Relaxed structures from a DFT study of an adlayer of CH3C on Si-terminated HfSi(210) (axes b < c < a)

They can include metastable forms and reference structures, such as a clean host or a free molecule. Learned potentials proposed many of the starting structures, and made any amorphous part.

A slab (C18H27Hf24Si24), relaxed in rev-vdW-DF2 with the first 20 atoms held:
93
Lattice="11.48 0 0 -4.7718 9.3161 0 0 0 22.5" pbc="T T F"
Si 0.788 1.233 6
Si 4.815 4.577 6
Si -1.598 5.891 6
Si 2.429 9.235 6
Hf 9.566 1.217 6.156
Hf 3.223 2.393 6.156
Hf 7.18 5.875 6.156
Hf 0.837 7.051 6.156
Hf 6.514 2.595 6.669
Hf 0.172 3.771 6.669
Hf 4.129 7.253 6.669
Hf -2.214 8.428 6.669
Si 4.923 0.411 6.825
Si 8.95 3.754 6.825
Si 2.537 5.069 6.825
Si 6.564 8.412 6.825
Si 2.329 3.303 8.543
Si 7.395 4.618 8.543
Si -0.057 7.961 8.543
Si 5.009 9.276 8.543
Hf 0.729 1.121 8.68
Hf 4.676 4.604 8.733
Hf -1.648 5.781 8.703
Hf 2.307 9.274 8.732
Hf 4.021 1.325 9.276
Hf 9.131 2.506 9.29
Si 0.037 3.816 9.303
Hf 1.644 5.986 9.258
Hf 6.81 7.166 9.295
Si -2.319 8.463 9.307
Si 6.457 2.488 9.395
Si 4.105 7.139 9.387
Si -0.172 2.185 11.048
Si 4.933 3.297 11.077
Si -2.457 6.816 11.101
Si 2.612 7.979 11.069
Hf 2.235 3.443 11.27
Hf 7.467 4.554 11.279
Hf -0.037 8.075 11.303
Hf 4.962 9.197 11.334
Hf 1.532 0.186 11.552
Hf -0.731 4.892 11.724
Hf 6.849 1.282 11.908
Hf 4.439 5.848 11.855
Si 1.699 5.988 12.034
Si 6.724 7.244 12.014
Si 3.922 1.239 12.09
Si 9.21 2.624 12.075
C 5.995 3.664 12.589
C -3.09 7.64 12.712
C 2.358 1.827 12.772
C 5.181 0.21 12.895
C 9.117 4.272 12.946
C 0.165 6.467 12.945
C 5.182 7.701 12.889
C 8.771 1.126 13.023
C 2.817 4.813 12.964
H 0.738 0.646 13.675
C 1.474 1.479 13.928
C 5.572 3.462 14.03
H 4.66 2.854 14.134
H 4.377 6.081 14.139
C 5.89 0.357 14.207
H 6.766 1.067 14.164
H 0.808 2.306 14.224
C 4.689 7.162 14.194
C -2.691 7.579 14.158
C 8.656 4.31 14.389
C 2.531 4.507 14.422
H -2.23 6.628 14.435
H -1.975 8.376 14.419
H 10.098 0.293 14.549
C 9.254 0.994 14.466
H 5.388 4.417 14.55
H 7.861 5.059 14.538
C 0.229 6.623 14.458
H 1.569 8.728 14.54
H 6.356 2.969 14.621
H 1.457 4.366 14.619
H 3.789 7.686 14.557
H 8.235 3.354 14.728
H 3.016 3.567 14.717
H 2.01 1.105 14.816
H 1.265 6.649 14.829
H -0.244 7.55 14.801
H -3.581 7.721 14.796
H 9.617 1.95 14.877
H 5.26 0.77 15.012
H -0.267 5.793 14.992
H 5.457 7.174 14.988
H -2.005 4.562 15.089
H 2.882 5.282 15.131
H 8.471 0.633 15.159

A slab (C18H27Hf24Si24), relaxed in rev-vdW-DF2 with the first 20 atoms held:
93
Lattice="11.48 0 0 -4.7718 9.3161 0 0 0 22.5" pbc="T T F"
Si 0.788 1.233 6
Si 4.815 4.577 6
Si -1.598 5.891 6
Si 2.429 9.235 6
Hf 9.566 1.217 6.156
Hf 3.223 2.393 6.156
Hf 7.18 5.875 6.156
Hf 0.837 7.051 6.156
Hf 6.514 2.595 6.669
Hf 0.172 3.771 6.669
Hf 4.129 7.253 6.669
Hf -2.214 8.428 6.669
Si 4.923 0.411 6.825
Si 8.95 3.754 6.825
Si 2.537 5.069 6.825
Si 6.564 8.412 6.825
Si 2.329 3.303 8.543
Si 7.395 4.618 8.543
Si -0.057 7.961 8.543
Si 5.009 9.276 8.543
Hf 0.741 1.117 8.712
Hf 4.689 4.615 8.723
Hf -1.661 5.782 8.684
Hf 2.282 9.27 8.731
Hf 4.019 1.33 9.216
Hf 9.177 2.496 9.309
Si 0.059 3.801 9.306
Hf 1.65 5.973 9.317
Si 4.077 7.157 9.344
Hf 6.755 7.165 9.295
Si -2.346 8.458 9.308
Si 6.479 2.484 9.391
Si 2.531 7.952 11.042
Si -0.064 2.131 11.099
Si 4.986 3.328 11.051
Si -2.586 6.809 11.086
Hf 5.1 9.2 11.244
Hf 2.321 3.414 11.341
Hf -0.153 8.083 11.301
Hf 7.331 4.51 11.407
Hf -0.817 4.879 11.532
Hf 1.64 0.171 11.712
Hf 6.872 1.218 11.842
Hf 4.382 5.965 11.796
Si 4.064 1.33 11.948
Si 9.167 2.622 12.001
Si 6.773 7.246 12.11
Si 1.568 5.89 12.15
C 3.585 8.361 12.522
C -0.639 3.032 12.682
C 5.183 0.18 12.849
C 0 6.476 12.841
C 2.542 1.83 12.88
C 6.689 8.908 12.946
C 7.676 2.941 13.036
C 2.857 4.897 12.992
C 6.239 5.728 12.994
C 3.414 7.873 13.934
C -0.229 3.09 14.131
C 5.777 0.404 14.205
H 6.846 0.749 14.16
H 0.755 3.556 14.238
C -0.621 6.519 14.217
H 4.143 7.074 14.169
H 2.418 7.458 14.158
H -1.564 5.928 14.258
C 2.61 1.477 14.36
C 6.354 9.02 14.422
H 2.74 0.39 14.542
C 3.093 4.656 14.47
C 6.314 5.58 14.503
H -0.909 7.544 14.514
H 10.276 0.389 14.582
H -0.206 2.112 14.624
C 7.859 2.918 14.55
H 3.985 4.022 14.611
H -0.943 3.711 14.694
H 3.633 8.665 14.67
H 5.267 1.178 14.797
H 6.032 4.563 14.804
H 1.046 8.791 14.794
H 1.715 1.787 14.909
H 3.461 1.967 14.862
H 8.508 2.086 14.878
H 8.318 3.842 14.936
H 7.328 5.769 14.899
H 6.06 8.065 14.873
H 0.487 0.083 15.025
H 2.264 4.134 14.971
H 0.04 6.106 14.998
H 6.905 2.799 15.089
H 3.268 5.576 15.051
H 5.634 6.248 15.057

A slab (C18H27Hf24Si24), relaxed in rev-vdW-DF2 with the first 20 atoms held:
93
Lattice="11.48 0 0 -4.7718 9.3161 0 0 0 22.5" pbc="T T F"
Si 0.788 1.233 6
Si 4.815 4.577 6
Si -1.598 5.891 6
Si 2.429 9.235 6
Hf 9.566 1.217 6.156
Hf 3.223 2.393 6.156
Hf 7.18 5.875 6.156
Hf 0.837 7.051 6.156
Hf 6.514 2.595 6.669
Hf 0.172 3.771 6.669
Hf 4.129 7.253 6.669
Hf -2.214 8.428 6.669
Si 4.923 0.411 6.825
Si 8.95 3.754 6.825
Si 2.537 5.069 6.825
Si 6.564 8.412 6.825
Si 2.329 3.303 8.543
Si 7.395 4.618 8.543
Si -0.057 7.961 8.543
Si 5.009 9.276 8.543
Hf 0.738 1.123 8.703
Hf 4.693 4.615 8.732
Hf -1.657 5.779 8.68
Hf 2.29 9.262 8.733
Hf 4.03 1.328 9.258
Hf 9.196 2.508 9.295
Si 0.066 3.805 9.307
Hf 1.635 5.984 9.276
Hf 6.745 7.164 9.29
Si -2.349 8.474 9.303
Si 6.491 2.481 9.388
Si 4.071 7.146 9.395
Si -2.559 6.843 11.048
Si -0.071 2.158 11.101
Si 4.998 3.321 11.069
Si 2.546 7.954 11.078
Hf 2.349 3.417 11.303
Hf 7.347 4.539 11.335
Hf -0.152 8.101 11.27
Hf 5.081 9.211 11.279
Hf -0.855 4.845 11.551
Hf 1.655 0.234 11.724
Hf 6.826 1.19 11.857
Hf 4.462 5.94 11.907
Si 4.085 1.329 12.035
Si 9.111 2.586 12.014
Si 1.535 5.897 12.09
Si 6.824 7.282 12.077
C 3.609 8.32 12.59
C -0.703 2.983 12.711
C -0.029 6.486 12.772
C 2.552 1.808 12.946
C 7.568 3.043 12.89
C 2.793 4.868 12.896
C 6.731 8.931 12.945
C 5.205 0.155 12.964
C 6.383 5.784 13.024
H -1.649 5.304 13.675
C -0.913 6.138 13.928
C 3.185 8.119 14.03
H 6.778 1.417 14.141
H 2.275 7.507 14.133
C 7.08 2.501 14.195
C -0.302 2.921 14.157
C 3.501 5.015 14.208
H 4.376 5.726 14.168
H -1.581 6.965 14.223
H 0.16 1.972 14.433
H 0.412 3.72 14.417
C 6.27 8.971 14.388
C 0.147 9.164 14.422
H 10.25 0.407 14.537
C 2.616 1.964 14.459
H 3.951 4.069 14.541
H 7.719 4.962 14.548
C 6.862 5.647 14.468
H 2.996 9.073 14.548
H 6.177 3.018 14.56
H 3.97 7.63 14.623
H -0.927 9.023 14.62
H 5.844 8.017 14.727
H 0.632 8.224 14.716
H 3.652 1.99 14.83
H 2.143 2.89 14.802
H -1.193 3.062 14.796
H -0.378 5.764 14.817
H 7.203 6.605 14.892
H 2.119 1.134 14.993
H 7.849 2.519 14.989
H 2.869 5.427 15.013
H 5.271 0.623 15.13
H -4.391 9.219 15.089
H 6.083 5.261 15.153

A slab (C20H30Hf24Si24), relaxed in rev-vdW-DF2 with the first 20 atoms held:
98
Lattice="11.48 0 0 -4.7718 9.3161 0 0 0 22.5" pbc="T T F"
Si 0.788 1.233 6
Si 4.815 4.577 6
Si -1.598 5.891 6
Si 2.429 9.235 6
Hf 9.566 1.217 6.156
Hf 3.223 2.393 6.156
Hf 7.18 5.875 6.156
Hf 0.837 7.051 6.156
Hf 6.514 2.595 6.669
Hf 0.172 3.771 6.669
Hf 4.129 7.253 6.669
Hf -2.214 8.428 6.669
Si 4.923 0.411 6.825
Si 8.95 3.754 6.825
Si 2.537 5.069 6.825
Si 6.564 8.412 6.825
Si 2.329 3.303 8.543
Si 7.395 4.618 8.543
Si -0.057 7.961 8.543
Si 5.009 9.276 8.543
Hf 0.741 1.107 8.689
Hf 4.67 4.606 8.719
Hf -1.644 5.776 8.725
Hf 2.306 9.263 8.717
Hf 6.818 7.162 9.242
Hf 4.034 1.325 9.3
Si 6.464 2.497 9.308
Hf 9.133 2.514 9.275
Si 0.048 3.799 9.338
Hf 1.642 5.96 9.268
Si 4.098 7.126 9.387
Si -2.317 8.471 9.354
Si -0.263 2.043 10.996
Si 4.913 3.294 11.011
Si 2.586 7.957 11.041
Si -2.446 6.777 11.095
Hf 7.43 4.549 11.225
Hf -0.073 7.989 11.293
Hf 4.915 9.135 11.364
Hf 2.228 3.358 11.55
Hf 1.584 0.271 11.663
Hf 6.766 1.286 11.694
Hf -0.737 4.763 11.783
Hf 4.505 5.84 11.842
Si 6.771 7.271 11.904
Si 4.08 1.153 12.047
Si 9.057 2.591 12.089
Si 1.729 5.979 12.05
C 5.932 3.715 12.515
C 0.298 2.915 12.566
C -3.059 7.651 12.658
C 5.398 0.163 12.92
C 8.956 4.275 12.889
C 0.147 6.487 12.868
C 5.273 7.697 12.918
C 8.63 1.064 12.956
C 2.911 4.937 13.037
C 2.673 1.674 13.057
C -0.035 2.394 13.947
C 5.696 3.23 13.919
H 0.076 1.296 14.042
H 4.679 2.858 14.081
C -2.815 7.727 14.145
H 6.388 2.409 14.189
H -1.066 2.619 14.249
H 5.082 5.934 14.229
C -0.027 6.075 14.318
C 5.168 7.05 14.274
C 8.627 0.729 14.432
C 8.578 4.349 14.361
H -1.856 8.198 14.383
C 0.733 9.141 14.383
H -0.077 4.976 14.456
H 7.719 5.02 14.517
H 1.527 8.385 14.504
C 2.713 1.603 14.581
C 2.833 4.921 14.556
H -3.596 8.359 14.605
H 3.331 9.097 14.608
H 0.615 2.85 14.706
H 5.898 4.02 14.662
H -2.865 6.756 14.651
H 9.645 0.599 14.837
H 8.268 3.375 14.764
H -0.939 6.482 14.759
H -0.169 8.691 14.821
H 3.676 1.228 14.947
H 1.944 4.401 14.941
H 0.809 6.408 14.95
H 6.073 7.218 14.883
H 4.3 7.395 14.852
H 5.789 0.681 15.021
H 1.947 0.938 15.005
H 3.707 4.426 15.004
H -2.087 4.706 15.011
H 2.801 5.935 14.989
H 8.122 1.478 15.067
H 2.57 2.579 15.056

A slab (C20H30Hf24Si24), relaxed in rev-vdW-DF2 with the first 20 atoms held:
98
Lattice="11.48 0 0 -4.7718 9.3161 0 0 0 22.5" pbc="T T F"
Si 0.788 1.233 6
Si 4.815 4.577 6
Si -1.598 5.891 6
Si 2.429 9.235 6
Hf 9.566 1.217 6.156
Hf 3.223 2.393 6.156
Hf 7.18 5.875 6.156
Hf 0.837 7.051 6.156
Hf 6.514 2.595 6.669
Hf 0.172 3.771 6.669
Hf 4.129 7.253 6.669
Hf -2.214 8.428 6.669
Si 4.923 0.411 6.825
Si 8.95 3.754 6.825
Si 2.537 5.069 6.825
Si 6.564 8.412 6.825
Si 2.329 3.303 8.543
Si 7.395 4.618 8.543
Si -0.057 7.961 8.543
Si 5.009 9.276 8.543
Hf 0.743 1.108 8.681
Hf 4.67 4.6 8.729
Hf -1.644 5.778 8.718
Hf 2.306 9.257 8.718
Hf 1.629 5.975 9.242
Hf 4.034 1.327 9.321
Si 6.467 2.493 9.305
Hf 9.133 2.51 9.26
Si 0.045 3.801 9.32
Hf 6.802 7.151 9.283
Si 4.097 7.121 9.396
Si -2.322 8.473 9.358
Si -0.282 2.026 10.957
Si 4.943 3.297 11.028
Si 2.593 7.961 11.046
Si -2.442 6.759 11.076
Hf 7.462 4.544 11.211
Hf -0.093 7.998 11.331
Hf 4.93 9.123 11.393
Hf 2.241 3.384 11.475
Hf 1.598 0.349 11.68
Hf 6.769 1.271 11.684
Hf -0.706 4.751 11.765
Hf 4.557 5.87 11.87
Si 1.72 5.978 11.987
Si 6.838 7.319 11.962
Si 4.095 1.187 12.066
Si 9.058 2.588 12.07
C 0.312 2.864 12.508
C 5.948 3.788 12.515
C -2.936 7.712 12.629
C 5.401 0.177 12.947
C 8.971 4.27 12.878
C 2.891 4.887 12.902
C 0.187 6.451 12.903
C 8.653 1.06 12.953
C 5.387 7.673 13.043
C 2.698 1.717 13.072
C -0.017 2.39 13.905
C 5.797 3.275 13.919
H 0.155 1.305 14.059
H 6.507 2.456 14.123
H 4.795 2.891 14.137
H 4.587 5.613 14.095
C -2.569 7.709 14.092
H -1.062 2.57 14.176
C 3.518 5.257 14.208
H -1.546 8.06 14.236
C 8.553 0.806 14.442
C 8.711 4.348 14.376
C 0.256 6.09 14.384
C 0.724 9.253 14.43
C 2.732 1.791 14.589
H 0.59 2.922 14.65
H 0.479 5.02 14.555
H 7.87 5.026 14.598
H -2.667 6.727 14.566
C 5.596 7.662 14.554
H -3.226 8.395 14.649
H 1.539 8.535 14.616
H 3.422 9.103 14.631
H 6.037 4.052 14.663
H 3.018 6.082 14.737
H 8.432 3.377 14.808
H 3.62 4.404 14.895
H -0.672 6.318 14.921
H 1.054 6.639 14.911
H 6.253 6.839 14.886
H 6.061 8.595 14.911
H -0.173 8.821 14.896
H 5.753 0.839 15.01
H 9.523 0.894 14.955
H 3.713 1.517 14.999
H 7.861 1.477 14.977
H 2.507 2.801 14.968
H -1.901 4.704 14.954
H 2.01 1.113 15.072
H 4.654 7.56 15.114

A slab (C20H30Hf24Si24), relaxed in rev-vdW-DF2 with the first 20 atoms held:
98
Lattice="11.48 0 0 -4.7718 9.3161 0 0 0 22.5" pbc="T T F"
Si 0.788 1.233 6
Si 4.815 4.577 6
Si -1.598 5.891 6
Si 2.429 9.235 6
Hf 9.566 1.217 6.156
Hf 3.223 2.393 6.156
Hf 7.18 5.875 6.156
Hf 0.837 7.051 6.156
Hf 6.514 2.595 6.669
Hf 0.172 3.771 6.669
Hf 4.129 7.253 6.669
Hf -2.214 8.428 6.669
Si 4.923 0.411 6.825
Si 8.95 3.754 6.825
Si 2.537 5.069 6.825
Si 6.564 8.412 6.825
Si 2.329 3.303 8.543
Si 7.395 4.618 8.543
Si -0.057 7.961 8.543
Si 5.009 9.276 8.543
Hf 0.742 1.12 8.719
Hf 4.686 4.603 8.699
Hf 2.285 9.268 8.706
Hf -1.679 5.797 8.751
Hf 4.019 1.331 9.187
Hf 9.182 2.509 9.313
Hf 1.656 5.977 9.282
Si 4.093 7.156 9.3
Hf 6.78 7.162 9.335
Si -2.334 8.477 9.312
Si 6.49 2.477 9.386
Si 0.059 3.828 9.352
Si 5.004 3.317 11.04
Si 2.565 7.966 10.999
Si -0.045 2.122 11.078
Si -2.572 6.827 11.157
Hf 5.096 9.197 11.226
Hf 2.331 3.386 11.312
Hf -0.11 8.07 11.341
Hf 7.365 4.515 11.493
Hf -0.818 4.92 11.722
Hf 4.345 5.915 11.682
Hf 1.616 0.16 11.772
Hf 6.857 1.187 11.844
Si 4.078 1.321 11.9
Si 9.164 2.564 11.99
Si 1.65 5.894 12.039
Si 6.66 7.201 12.153
C 3.574 8.417 12.504
C -0.655 2.892 12.679
C -2.607 5.662 12.722
C 2.562 1.861 12.829
C 5.165 0.196 12.878
C 2.891 4.867 12.953
C 6.018 5.718 13
C 0.211 6.525 12.954
C 6.652 8.848 12.966
C 7.698 2.784 13.06
C 3.34 7.956 13.915
H 2.164 0.008 13.986
C -2.657 6.413 14.033
H -1.963 7.264 14.031
H 6.84 0.893 14.103
C 2.438 1.1 14.127
C -0.204 2.976 14.112
H 2.318 7.608 14.087
C 5.765 0.575 14.197
H 0.872 3.15 14.171
H 4.017 7.13 14.185
H 7.833 6.828 14.271
C 2.932 4.604 14.438
C 6.002 5.282 14.444
C 6.246 8.929 14.426
H 5.528 4.293 14.527
C 0.22 6.543 14.48
H 10.184 0.322 14.561
C 7.982 2.88 14.551
H 3.566 3.723 14.633
H -0.702 3.814 14.627
H 3.552 8.758 14.641
H 3.384 1.03 14.682
H 5.287 1.438 14.689
H -0.444 2.076 14.694
H 1.67 1.498 14.799
H 8.542 3.786 14.822
H 5.895 7.97 14.829
H 8.58 2.022 14.908
H 1.95 4.38 14.876
H 6.992 5.19 14.903
H -0.377 5.734 14.922
H -2.381 5.773 14.888
H 1.226 6.422 14.902
H -0.188 7.481 14.889
H 1.035 9.048 14.902
H 3.351 5.436 15.028
H 7.056 2.886 15.149
H 5.42 5.963 15.092
H -4.421 9.267 15.09

A slab (C20H30Hf24Si24), relaxed in rev-vdW-DF2 with the first 20 atoms held:
98
Lattice="11.48 0 0 -4.7718 9.3161 0 0 0 22.5" pbc="T T F"
Si 0.788 1.233 6
Si 4.815 4.577 6
Si -1.598 5.891 6
Si 2.429 9.235 6
Hf 9.566 1.217 6.156
Hf 3.223 2.393 6.156
Hf 7.18 5.875 6.156
Hf 0.837 7.051 6.156
Hf 6.514 2.595 6.669
Hf 0.172 3.771 6.669
Hf 4.129 7.253 6.669
Hf -2.214 8.428 6.669
Si 4.923 0.411 6.825
Si 8.95 3.754 6.825
Si 2.537 5.069 6.825
Si 6.564 8.412 6.825
Si 2.329 3.303 8.543
Si 7.395 4.618 8.543
Si -0.057 7.961 8.543
Si 5.009 9.276 8.543
Hf 0.741 1.107 8.689
Hf 4.67 4.606 8.719
Hf -1.644 5.776 8.725
Hf 2.305 9.262 8.717
Hf 6.818 7.162 9.241
Hf 4.034 1.325 9.3
Si 6.463 2.497 9.308
Hf 9.132 2.513 9.275
Si 0.048 3.798 9.338
Hf 1.642 5.96 9.268
Si 4.098 7.125 9.386
Si -2.317 8.471 9.354
Si -0.264 2.041 10.996
Si 4.913 3.294 11.011
Si 2.585 7.955 11.041
Si -2.446 6.778 11.096
Hf 7.43 4.549 11.226
Hf -0.073 7.988 11.293
Hf 4.914 9.133 11.365
Hf 2.227 3.356 11.55
Hf 1.583 0.27 11.664
Hf 6.765 1.285 11.694
Hf -0.739 4.761 11.784
Hf 4.502 5.839 11.841
Si 6.77 7.269 11.903
Si 4.08 1.152 12.047
Si 9.055 2.589 12.09
Si 1.727 5.977 12.05
C 5.933 3.712 12.516
C 0.297 2.913 12.566
C -3.061 7.649 12.659
C 5.398 0.162 12.921
C 8.955 4.272 12.891
C 0.146 6.485 12.868
C 5.272 7.695 12.919
C 8.629 1.061 12.956
C 2.91 4.936 13.037
C 2.672 1.673 13.057
C -0.036 2.391 13.947
C 5.697 3.227 13.92
H 0.077 1.293 14.041
H 4.68 2.854 14.082
C -2.819 7.723 14.145
H 6.389 2.408 14.19
H -1.068 2.615 14.248
H 5.072 5.929 14.223
C -0.028 6.075 14.319
C 5.168 7.043 14.272
C 8.626 0.725 14.432
C 8.579 4.346 14.363
H -1.861 8.197 14.384
C 0.731 9.14 14.383
H -0.079 4.977 14.459
H 7.718 5.015 14.52
H 1.525 8.384 14.505
C 2.711 1.6 14.581
C 2.83 4.917 14.557
H -3.601 8.353 14.606
H 3.331 9.092 14.607
H 0.613 2.847 14.706
H 5.896 4.019 14.662
H -2.866 6.752 14.651
H 9.643 0.595 14.837
H 8.273 3.371 14.767
H -0.938 6.484 14.761
H -0.171 8.69 14.821
H 3.675 1.228 14.948
H 1.94 4.398 14.939
H 0.81 6.407 14.95
H 6.078 7.2 14.878
H 4.306 7.393 14.857
H 5.787 0.68 15.021
H 1.947 0.932 15.004
H 3.703 4.42 15.003
H -2.086 4.705 15.011
H 2.801 5.931 14.991
H 8.12 1.472 15.068
H 2.564 2.575 15.057

A slab (C22H33Hf24Si24), relaxed in rev-vdW-DF2 with the first 20 atoms held:
103
Lattice="11.48 0 0 -4.7718 9.3161 0 0 0 22.5" pbc="T T F"
Si 0.788 1.233 6
Si 4.815 4.577 6
Si -1.598 5.891 6
Si 2.429 9.235 6
Hf 9.566 1.217 6.156
Hf 3.223 2.393 6.156
Hf 7.18 5.875 6.156
Hf 0.837 7.051 6.156
Hf 6.514 2.595 6.669
Hf 0.172 3.771 6.669
Hf 4.129 7.253 6.669
Hf -2.214 8.428 6.669
Si 4.923 0.411 6.825
Si 8.95 3.754 6.825
Si 2.537 5.069 6.825
Si 6.564 8.412 6.825
Si 2.329 3.303 8.543
Si 7.395 4.618 8.543
Si -0.057 7.961 8.543
Si 5.009 9.276 8.543
Hf 0.707 1.125 8.704
Hf 4.687 4.613 8.726
Hf -1.632 5.766 8.698
Hf 2.304 9.29 8.694
Hf 1.64 6.005 9.21
Hf 3.997 1.275 9.298
Si 6.457 2.475 9.331
Hf 9.161 2.508 9.261
Si 0.059 3.815 9.302
Hf 6.755 7.142 9.346
Si -2.363 8.44 9.322
Si 4.086 7.143 9.389
Si -0.207 2.187 11.04
Si 4.883 3.239 10.989
Si -2.499 6.617 10.995
Si 2.459 8.096 10.981
Hf 2.255 3.401 11.255
Hf 7.451 4.48 11.325
Hf -0.252 7.996 11.398
Hf 4.946 9.114 11.461
Hf 1.54 0.296 11.666
Hf -0.677 4.796 11.728
Hf 6.723 1.304 11.861
Hf 4.672 5.748 11.932
Si 9.157 2.603 12.033
Si 1.924 5.994 11.96
Si 3.968 1.189 12.107
Si 6.978 7.364 12.219
C 5.968 3.392 12.461
C 3.403 7.484 12.478
C -2.439 7.726 12.456
C 2.906 4.612 12.825
C 0.362 6.371 12.813
C 2.475 1.819 12.912
C 9.044 4.254 12.912
C 5.214 0.143 13.002
C 8.607 1.164 13.005
C 6.478 9.108 12.966
C 6.404 6.02 13.236
C 5.874 2.836 13.829
H -0.094 4.425 13.806
H 6.504 1.919 13.94
C -2.166 7.696 13.933
C 3.005 7.789 13.907
C 0.195 5.506 14.045
H 2.603 8.793 13.993
C 3.537 4.901 14.136
H 4.345 5.68 14.082
H -1.141 7.389 14.131
H 4.876 2.518 14.157
H 2.223 7.123 14.295
C 2.138 2.065 14.366
C 8.964 4.295 14.423
H -2.253 8.705 14.353
C 5.151 0.001 14.526
C 8.771 1.28 14.522
H 1.187 2.622 14.456
H -2.845 7.048 14.492
C 6.542 9.167 14.476
H 6.326 3.498 14.576
H 4.02 4.033 14.589
H 1.125 5.343 14.601
H 3.868 7.707 14.585
H -0.126 0.894 14.815
H 9.686 1.808 14.809
H 8.033 3.887 14.827
H -2.448 5.322 14.791
H -0.57 5.829 14.759
C 6.409 5.992 14.753
H 0.442 8.259 14.816
H 2.011 1.138 14.945
H 2.89 2.653 14.908
H -1.696 3.751 14.918
H 2.868 5.336 14.895
H -4.068 8.672 14.918
H 5.659 8.72 14.949
H 8.806 0.311 15.027
H 4.216 0.393 14.955
H 7.951 1.83 15.007
H 5.972 0.506 15.064
H 5.716 6.76 15.137
H 6.037 5.047 15.177
H 7.364 6.185 15.256

A slab (C22H33Hf24Si24), relaxed in rev-vdW-DF2 with the first 20 atoms held:
103
Lattice="11.48 0 0 -4.7718 9.3161 0 0 0 22.5" pbc="T T F"
Si 0.788 1.233 6
Si 4.815 4.577 6
Si -1.598 5.891 6
Si 2.429 9.235 6
Hf 9.566 1.217 6.156
Hf 3.223 2.393 6.156
Hf 7.18 5.875 6.156
Hf 0.837 7.051 6.156
Hf 6.514 2.595 6.669
Hf 0.172 3.771 6.669
Hf 4.129 7.253 6.669
Hf -2.214 8.428 6.669
Si 4.923 0.411 6.825
Si 8.95 3.754 6.825
Si 2.537 5.069 6.825
Si 6.564 8.412 6.825
Si 2.329 3.303 8.543
Si 7.395 4.618 8.543
Si -0.057 7.961 8.543
Si 5.009 9.276 8.543
Hf 0.746 1.119 8.697
Hf 4.692 4.617 8.708
Hf -1.662 5.772 8.706
Hf 2.302 9.26 8.73
Hf 1.636 5.957 9.25
Hf 4.035 1.337 9.3
Hf 9.167 2.502 9.265
Si 4.078 7.127 9.332
Hf 6.744 7.159 9.263
Si -2.335 8.483 9.303
Si 6.476 2.48 9.382
Si 0.047 3.815 9.363
Si -2.711 6.747 10.933
Si -0.051 1.985 10.991
Si 4.796 3.393 11.025
Si 2.543 7.905 11.023
Hf -0.073 8.131 11.191
Hf 5.061 9.187 11.33
Hf 2.13 3.387 11.448
Hf 7.277 4.435 11.441
Hf -0.888 5.136 11.738
Hf 1.824 0.081 11.852
Hf 7.035 1.099 11.871
Hf 4.297 5.914 11.898
Si 9.403 2.797 12.027
Si 1.527 5.949 11.995
Si 6.662 7.261 12.039
Si 4.358 1.276 12.224
C -0.072 3.162 12.444
C -1.74 7.409 12.366
C 5.778 2.786 12.497
C 3.684 8.027 12.457
C 8.949 1.307 12.874
C 8.803 4.418 12.895
C 6.697 8.908 12.911
C 0.711 9.182 12.923
C 6.227 5.795 13.021
C 2.778 1.677 13.066
C 2.661 4.928 13.059
C -2.194 7.711 13.759
H 0.608 1.771 13.898
C 0.031 2.686 13.871
H -0.882 5.242 13.942
C 3.591 7.546 13.852
H -2.432 8.794 13.913
C 5.524 3.043 13.974
H 4.191 6.611 14.003
H 7.135 1.184 14.111
H 4.726 3.776 14.145
C -1.943 4.819 14.123
H -3.095 7.179 14.075
C 8.242 1.367 14.197
H 2.589 7.309 14.206
H -0.937 2.438 14.325
H 0.605 7.616 14.446
C 0.73 8.712 14.369
C 6.467 8.99 14.41
H 5.252 2.116 14.499
H 0.512 3.43 14.514
H 6.432 3.399 14.462
C 6.439 5.737 14.534
H -1.393 7.542 14.491
H 4.085 8.233 14.549
C 2.815 1.667 14.609
C 2.424 4.916 14.567
H 10.623 0.545 14.651
H 8.313 2.354 14.679
H -2.448 5.607 14.683
H -1.738 3.997 14.821
H 7.121 4.93 14.829
H 5.923 8.129 14.809
H 8.555 0.608 14.931
H 2.277 3.904 14.947
H 1.524 5.488 14.863
H 1.645 8.963 14.928
H 3.288 0.757 15.006
H 3.381 2.495 15.047
H 6.874 6.651 14.955
H -4.09 9.082 15.012
H -0.087 9.149 14.956
H 1.828 1.692 15.087
H 5.505 5.56 15.097
H 3.261 5.336 15.156
